Relaxed structures from a DFT study of W on Ge's site in Ge (Fd-3m)

They can include metastable forms and reference structures, such as a clean host or a free molecule. Learned potentials proposed many of the starting structures, and made any amorphous part.

A periodic cell (Ge255W, net moment 2 μB), relaxed in r2SCAN:
256
Lattice="-11.352 11.352 11.352 11.352 -11.352 11.352 11.352 11.352 -11.352" pbc="T T T"
Ge 9.918 12.756 -9.918
Ge 8.513 8.512 -8.513
Ge 11.351 11.34 -8.501
Ge 8.501 14.19 -8.501
Ge 7.094 7.094 -7.094
Ge 12.771 7.094 -7.094
Ge 9.93 9.922 -7.084
Ge 7.084 12.769 -7.084
Ge 8.514 5.675 -5.676
Ge 14.189 5.675 -5.676
Ge 5.675 8.514 -5.675
Ge 11.354 8.508 -5.67
Ge 8.513 11.351 -5.674
Ge 5.669 14.192 -5.67
Ge 7.096 4.257 -4.257
Ge 12.77 4.256 -4.256
Ge 4.256 7.095 -4.257
Ge 9.932 7.091 -4.253
Ge 7.094 9.932 -4.255
Ge 4.253 12.77 -4.253
Ge 8.513 2.838 -2.838
Ge 14.19 2.838 -2.838
Ge 5.676 5.677 -2.838
Ge 11.352 5.674 -2.836
Ge 2.838 8.515 -2.838
Ge 8.514 8.514 -2.837
Ge 5.676 11.353 -2.837
Ge 2.835 14.191 -2.836
Ge 7.094 1.419 -1.419
Ge 12.771 1.42 -1.418
Ge 18.445 1.418 -1.42
Ge 4.258 4.258 -1.42
Ge 9.932 4.256 -1.418
Ge 15.609 4.257 -1.418
Ge 1.42 7.096 -1.42
Ge 7.096 7.096 -1.419
Ge 12.77 7.095 -1.418
Ge 4.257 9.934 -1.419
Ge 9.933 9.933 -1.419
Ge 1.418 12.77 -1.418
Ge 7.095 12.772 -1.419
Ge 4.256 15.609 -1.418
Ge 1.418 18.447 -1.419
Ge 8.513 0 0
Ge 14.19 0 0
W 0 2.838 0
Ge 5.675 2.838 0
Ge 11.352 2.838 0
Ge 17.028 2.838 0
Ge 2.85 5.689 0
Ge 8.513 5.676 0
Ge 14.19 5.676 0
Ge 0 8.513 0
Ge 5.682 8.52 -0.002
Ge 11.351 8.514 0
Ge 2.837 11.352 0
Ge 8.515 11.354 -0.001
Ge -0.001 14.19 0
Ge 5.675 14.19 0
Ge 2.837 17.028 0
Ge 0 19.867 0
Ge 1.42 -1.42 1.42
Ge 7.096 -1.42 1.419
Ge 12.77 -1.419 1.419
Ge 4.258 1.418 1.42
Ge 9.932 1.42 1.418
Ge 15.609 1.419 1.419
Ge 1.433 4.272 1.434
Ge 7.094 4.257 1.419
Ge 12.771 4.256 1.419
Ge -1.42 7.096 1.42
Ge 4.267 7.106 1.421
Ge 9.933 7.095 1.418
Ge 1.418 9.933 1.419
Ge 7.098 9.937 1.42
Ge -1.419 12.77 1.418
Ge 4.256 12.771 1.418
Ge 1.418 15.61 1.418
Ge -1.419 18.447 1.419
Ge 2.838 -2.839 2.839
Ge 8.514 -2.838 2.838
Ge 14.189 -2.838 2.837
Ge 5.676 -0.001 2.839
Ge 11.352 0.002 2.836
Ge 17.025 -0.001 2.839
Ge 8.513 2.838 2.838
Ge 14.19 2.838 2.838
Ge 5.678 5.677 2.839
Ge 11.351 5.674 2.836
Ge -2.839 8.515 2.839
Ge 2.838 8.516 2.839
Ge 8.514 8.514 2.837
Ge 0 11.352 2.838
Ge 5.675 11.353 2.837
Ge -2.837 14.191 2.836
Ge 2.835 14.189 2.836
Ge -0.001 17.028 2.838
Ge 2.85 2.838 2.851
Ge 0 5.688 2.851
Ge 7.093 -4.256 4.256
Ge 12.771 -4.256 4.256
Ge 4.256 -1.419 4.257
Ge 9.932 -1.415 4.254
Ge 15.607 -1.42 4.258
Ge 1.42 1.418 4.258
Ge 7.096 1.419 4.258
Ge 12.77 1.42 4.257
Ge -1.42 4.258 4.258
Ge 4.267 4.259 4.268
Ge 9.933 4.256 4.257
Ge 15.607 4.257 4.258
Ge -4.257 7.095 4.257
Ge 1.421 7.106 4.268
Ge 7.096 7.096 4.258
Ge 12.771 7.091 4.253
Ge -1.42 9.934 4.258
Ge 4.257 9.934 4.258
Ge 9.932 9.932 4.256
Ge -4.254 12.77 4.254
Ge 1.418 12.771 4.257
Ge 7.094 12.771 4.256
Ge -1.419 15.609 4.257
Ge 4.253 15.61 4.254
Ge 8.513 -5.675 5.674
Ge 14.19 -5.675 5.675
Ge 5.675 -2.837 5.676
Ge 11.354 -2.832 5.67
Ge 2.838 0 5.677
Ge 8.514 0.001 5.676
Ge 14.189 0.001 5.676
Ge 0 2.838 5.675
Ge 5.682 2.836 5.682
Ge 11.351 2.838 5.676
Ge -2.839 5.676 5.677
Ge 2.838 5.677 5.678
Ge 8.514 5.675 5.676
Ge 14.189 5.675 5.676
Ge -5.676 8.513 5.676
Ge -0.003 8.52 5.682
Ge 5.676 8.515 5.677
Ge 11.349 8.508 5.67
Ge -2.838 11.353 5.676
Ge 2.837 11.353 5.676
Ge 8.513 11.351 5.675
Ge -5.67 14.192 5.67
Ge 0 14.19 5.676
Ge 5.669 14.188 5.67
Ge 12.772 -7.094 7.094
Ge 4.255 -4.256 7.094
Ge 9.93 -4.246 7.084
Ge 1.419 -1.419 7.096
Ge 7.093 -1.418 7.094
Ge 12.771 -1.418 7.095
Ge -1.419 1.419 7.095
Ge 4.257 1.419 7.096
Ge 9.933 1.419 7.096
Ge -4.258 4.257 7.096
Ge 1.418 4.257 7.095
Ge 7.098 4.258 7.099
Ge 12.77 4.257 7.096
Ge -7.094 7.093 7.094
Ge -1.42 7.096 7.096
Ge 4.257 7.096 7.097
Ge 9.932 7.094 7.095
Ge -4.256 9.932 7.094
Ge 1.419 9.937 7.099
Ge 7.095 9.933 7.095
Ge 12.773 9.922 7.084
Ge -7.085 12.769 7.084
Ge -1.419 12.772 7.096
Ge 4.255 12.771 7.095
Ge 9.931 12.77 7.094
Ge 7.084 15.611 7.084
Ge 5.673 -5.675 8.513
Ge 11.351 -5.663 8.502
Ge 2.837 -2.838 8.515
Ge 8.513 -2.836 8.513
Ge -0.001 0 8.514
Ge 5.676 0.001 8.515
Ge 11.351 0 8.514
Ge -2.838 2.838 8.514
Ge 2.837 2.838 8.514
Ge 8.515 2.837 8.516
Ge -5.677 5.675 8.515
Ge 0 5.676 8.514
Ge 5.675 5.675 8.515
Ge 11.352 5.676 8.514
Ge -8.514 8.512 8.513
Ge -2.838 8.514 8.515
Ge 2.837 8.514 8.515
Ge 8.513 8.513 8.514
Ge 11.352 11.339 8.502
Ge -5.674 11.351 8.513
Ge -0.001 11.354 8.516
Ge 5.675 11.352 8.514
Ge -8.502 14.19 8.502
Ge 8.501 14.19 8.502
Ge 9.918 -7.08 9.918
Ge 7.084 -4.246 9.931
Ge 4.253 -1.415 9.932
Ge 9.933 -1.419 9.934
Ge 1.418 1.42 9.932
Ge 7.095 1.419 9.934
Ge -1.419 4.256 9.932
Ge 4.256 4.256 9.933
Ge 9.933 4.258 9.934
Ge -4.254 7.091 9.932
Ge 1.418 7.095 9.933
Ge 7.094 7.094 9.933
Ge -7.085 9.922 9.931
Ge -1.419 9.933 9.934
Ge 4.255 9.933 9.933
Ge 9.931 9.932 9.932
Ge -9.919 12.756 9.918
Ge 5.669 8.508 11.35
Ge 8.501 -5.663 11.352
Ge 5.669 -2.832 11.354
Ge 2.835 0.002 11.353
Ge 8.514 0 11.352
Ge -0.001 2.838 11.352
Ge 5.675 2.838 11.352
Ge -2.837 5.674 11.353
Ge 2.835 5.674 11.351
Ge 8.514 5.676 11.352
Ge -5.67 8.508 11.354
Ge 0 8.514 11.352
Ge -8.502 11.339 11.352
Ge 8.501 11.34 11.352
Ge 7.093 -7.094 12.772
Ge 4.256 -4.256 12.771
Ge 1.418 -1.419 12.771
Ge 7.094 -1.418 12.771
Ge -1.419 1.42 12.772
Ge 4.256 1.42 12.771
Ge -4.257 4.256 12.771
Ge 1.418 4.256 12.772
Ge 7.095 4.257 12.77
Ge -7.095 7.094 12.771
Ge -1.419 7.095 12.771
Ge 4.253 7.091 12.772
Ge 7.084 9.922 12.773
Ge 5.675 -5.676 14.191
Ge 2.837 -2.838 14.189
Ge 0 0 14.19
Ge 5.675 0.001 14.189
Ge -2.838 2.838 14.19
Ge 2.837 2.838 14.19
Ge -5.676 5.675 14.19
Ge -0.001 5.676 14.19
Ge 5.676 5.675 14.189
Ge 4.258 -1.42 15.608
Ge 1.418 1.419 15.609
Ge -1.419 4.257 15.609
Ge 4.257 4.257 15.608
Ge 2.838 -0.001 17.026
Ge 0 2.838 17.029

A periodic cell (Ge255W, charge -1, net moment 1 μB), relaxed in r2SCAN:
256
Lattice="-11.352 11.352 11.352 11.352 -11.352 11.352 11.352 11.352 -11.352" pbc="T T T"
Ge 12.766 9.933 -9.932
Ge 11.344 11.352 -8.516
Ge 7.096 7.09 -7.092
Ge 12.77 7.096 -7.095
Ge 9.928 9.93 -7.097
Ge 7.105 12.779 -7.083
Ge 8.514 5.673 -5.674
Ge 14.188 5.679 -5.675
Ge 5.671 8.497 -5.667
Ge 11.349 8.515 -5.676
Ge 8.519 11.354 -5.669
Ge 7.095 4.254 -4.254
Ge 12.774 4.257 -4.254
Ge 9.933 7.094 -4.255
Ge 7.092 9.929 -4.261
Ge 7.089 15.609 -4.259
Ge 4.256 7.085 -4.248
Ge 2.836 2.837 -2.836
Ge 8.515 2.838 -2.835
Ge 14.194 2.848 -2.83
Ge 5.675 5.669 -2.831
Ge 11.352 5.675 -2.836
Ge 2.836 8.511 -2.838
Ge 8.512 8.515 -2.839
Ge 14.187 8.514 -2.838
Ge 5.673 11.352 -2.844
Ge 8.511 14.19 -2.84
Ge 7.098 1.417 -1.416
Ge 4.256 4.253 -1.414
Ge 9.935 4.257 -1.414
Ge 15.628 4.266 -1.419
Ge 1.418 7.094 -1.418
Ge 7.093 7.096 -1.418
Ge 12.773 7.091 -1.416
Ge 4.256 9.933 -1.422
Ge 9.931 9.933 -1.419
Ge 7.092 12.769 -1.422
Ge 4.256 15.608 -1.422
Ge 1.418 18.446 -1.418
Ge 2.834 0.002 0.002
Ge 8.52 0.001 0.003
Ge 14.183 0.027 -0.005
Ge 5.677 2.836 0.002
Ge 11.358 2.848 0.005
Ge 17.033 2.811 -0.005
Ge 2.836 5.674 0.002
Ge 8.513 5.679 0
Ge 14.189 5.672 0
Ge 0.005 8.521 0.001
Ge 5.673 8.515 0
Ge 11.35 8.514 -0.001
Ge 2.839 11.354 -0.002
Ge 8.511 11.353 -0.001
Ge 0.001 14.189 -0.001
Ge 5.673 14.188 -0.002
Ge 2.838 17.026 0
Ge -0.001 19.863 0
Ge 7.097 -1.419 1.419
Ge 18.446 -1.428 1.439
Ge 4.256 1.419 1.419
Ge 9.942 1.419 1.419
W 15.608 1.419 1.419
Ge 21.273 1.419 1.42
Ge 1.414 4.257 1.42
Ge 7.097 4.256 1.419
Ge 12.77 4.266 1.439
Ge -1.412 7.105 1.419
Ge 4.256 7.095 1.419
Ge 9.924 7.105 1.42
Ge 15.608 7.09 1.42
Ge 1.422 9.937 1.419
Ge 7.089 9.937 1.42
Ge 12.77 9.932 1.42
Ge -1.419 12.771 1.419
Ge 4.256 12.771 1.42
Ge 9.931 12.771 1.419
Ge 1.422 15.605 1.42
Ge 7.089 15.604 1.419
Ge -1.412 18.437 1.42
Ge 2.836 -2.836 2.837
Ge 8.513 -2.841 2.839
Ge 14.189 -2.834 2.839
Ge 5.677 0.002 2.836
Ge 11.358 -0.01 2.833
Ge 17.033 0.028 2.844
Ge 2.835 2.836 2.836
Ge 8.52 2.837 2.836
Ge 14.183 2.81 2.844
Ge -0.001 5.679 2.839
Ge 5.676 5.674 2.837
Ge 11.343 5.693 2.834
Ge 17.027 5.672 2.839
Ge -2.839 8.514 2.84
Ge 2.838 8.516 2.839
Ge 8.507 8.52 2.838
Ge 0.001 11.353 2.84
Ge 5.673 11.354 2.841
Ge -2.839 14.19 2.838
Ge 2.839 14.188 2.841
Ge 8.511 14.189 2.84
Ge 0.005 17.021 2.838
Ge 5.673 17.026 2.839
Ge -2.831 19.849 2.834
Ge 7.093 -4.258 4.257
Ge 12.773 -4.254 4.254
Ge 4.256 -1.415 4.253
Ge 9.935 -1.419 4.253
Ge 15.628 -1.428 4.258
Ge 1.414 1.417 4.255
Ge 7.098 1.421 4.255
Ge 12.759 1.411 4.269
Ge -1.423 4.257 4.253
Ge 4.256 4.253 4.253
Ge 9.936 4.26 4.255
Ge 15.588 4.266 4.258
Ge 1.418 7.096 4.257
Ge 7.094 7.094 4.257
Ge 12.767 7.1 4.26
Ge -1.42 9.933 4.258
Ge 4.256 9.934 4.261
Ge 9.929 9.935 4.259
Ge 1.42 12.769 4.261
Ge 7.092 12.773 4.261
Ge -1.418 15.606 4.259
Ge 4.256 15.609 4.261
Ge 8.512 -5.677 5.678
Ge 14.187 -5.676 5.677
Ge 5.675 -2.831 5.67
Ge 11.352 -2.837 5.675
Ge 2.836 0.001 5.674
Ge 8.515 0 5.674
Ge 14.194 -0.01 5.669
Ge -0.003 2.838 5.674
Ge 5.676 2.837 5.674
Ge 11.345 2.836 5.682
Ge 17.022 2.848 5.669
Ge -2.84 5.675 5.675
Ge 2.837 5.669 5.67
Ge 8.514 5.675 5.675
Ge 14.193 5.693 5.685
Ge -5.675 8.514 5.677
Ge 0 8.515 5.678
Ge 5.676 8.511 5.677
Ge 11.349 8.517 5.678
Ge -2.842 11.353 5.674
Ge 2.839 11.353 5.683
Ge 8.511 11.351 5.679
Ge -5.678 14.19 5.677
Ge 0.001 14.191 5.679
Ge 5.673 14.189 5.683
Ge 7.092 -7.091 7.1
Ge 12.77 -7.095 7.096
Ge 9.933 -4.255 7.094
Ge 4.256 -4.247 7.087
Ge 1.418 -1.419 7.095
Ge 7.095 -1.416 7.093
Ge 12.774 -1.419 7.093
Ge -1.416 1.419 7.099
Ge 4.256 1.419 7.094
Ge 9.928 1.419 7.099
Ge 15.608 1.419 7.085
Ge 1.417 4.254 7.093
Ge 7.094 4.257 7.095
Ge 12.772 4.26 7.091
Ge -7.096 7.105 7.104
Ge -1.422 7.094 7.094
Ge 4.255 7.085 7.087
Ge 9.93 7.096 7.097
Ge -4.258 9.933 7.096
Ge 1.42 9.93 7.1
Ge 7.09 9.933 7.098
Ge -7.096 12.771 7.097
Ge -1.424 12.771 7.092
Ge 4.256 12.771 7.106
Ge 5.671 -5.659 8.506
Ge 11.349 -5.677 8.515
Ge 8.515 -2.835 8.513
Ge 0.002 0.001 8.517
Ge 5.674 0 8.514
Ge 11.353 0 8.512
Ge 2.838 2.838 8.514
Ge 8.51 2.837 8.517
Ge 14.191 2.837 8.508
Ge -5.676 5.679 8.514
Ge -0.003 5.673 8.513
Ge 5.677 5.676 8.514
Ge 11.352 5.675 8.513
Ge -8.515 8.52 8.521
Ge -2.838 8.515 8.515
Ge 2.841 8.497 8.506
Ge 8.512 8.515 8.516
Ge 5.67 11.342 8.522
Ge -5.676 11.353 8.516
Ge -0.007 11.354 8.509
Ge 11.349 11.351 8.517
Ge 12.766 -9.931 9.936
Ge 9.928 -7.092 9.935
Ge 7.097 -4.252 9.931
Ge 4.256 -1.42 9.933
Ge 9.934 -1.416 9.932
Ge 1.42 1.42 9.935
Ge 7.092 1.418 9.935
Ge 12.772 1.421 9.93
Ge -1.422 4.254 9.932
Ge 4.256 4.258 9.933
Ge 9.932 4.257 9.933
Ge -4.258 7.096 9.934
Ge 1.415 7.09 9.931
Ge 7.091 7.099 9.936
Ge -7.096 9.937 9.938
Ge -1.416 9.93 9.935
Ge 4.236 9.924 9.933
Ge 9.929 9.933 9.938
Ge 1.407 12.779 9.922
Ge 7.105 12.763 9.922
Ge 11.344 -8.515 11.355
Ge 8.521 -5.659 11.357
Ge 5.674 -2.84 11.354
Ge 2.837 -0.001 11.353
Ge 8.513 0 11.353
Ge -0.001 2.838 11.353
Ge 5.674 2.839 11.353
Ge -2.845 5.669 11.353
Ge 2.838 5.678 11.353
Ge 8.513 5.676 11.35
Ge -5.676 8.516 11.354
Ge -0.009 8.497 11.356
Ge 5.675 8.518 11.352
Ge 8.506 11.342 11.357
Ge 7.094 -7.086 12.752
Ge 7.094 -1.42 12.771
Ge 4.256 1.419 12.771
Ge 1.418 4.258 12.771
Ge 7.094 4.258 12.772
Ge -7.096 7.095 12.771
Ge -1.428 7.085 12.771
Ge 4.256 7.099 12.771
Ge 1.418 9.924 12.752
Ge 8.506 -8.504 14.186
Ge 2.838 -2.84 14.189
Ge -0.001 -0.001 14.19
Ge 5.674 -0.001 14.19
Ge 2.837 2.839 14.19
Ge -0.002 5.676 14.192
Ge 5.674 5.678 14.189
Ge 7.091 -4.26 15.607
Ge 4.256 -1.42 15.61
Ge 1.42 1.418 15.607
Ge 7.092 1.42 15.607
Ge -1.421 4.257 15.61
Ge 4.256 4.258 15.61
Ge 2.838 -0.001 17.029
Ge 0.002 2.837 17.026
Ge 1.417 -1.417 18.45
Ge -1.416 1.419 18.444
Ge -2.833 2.836 19.86
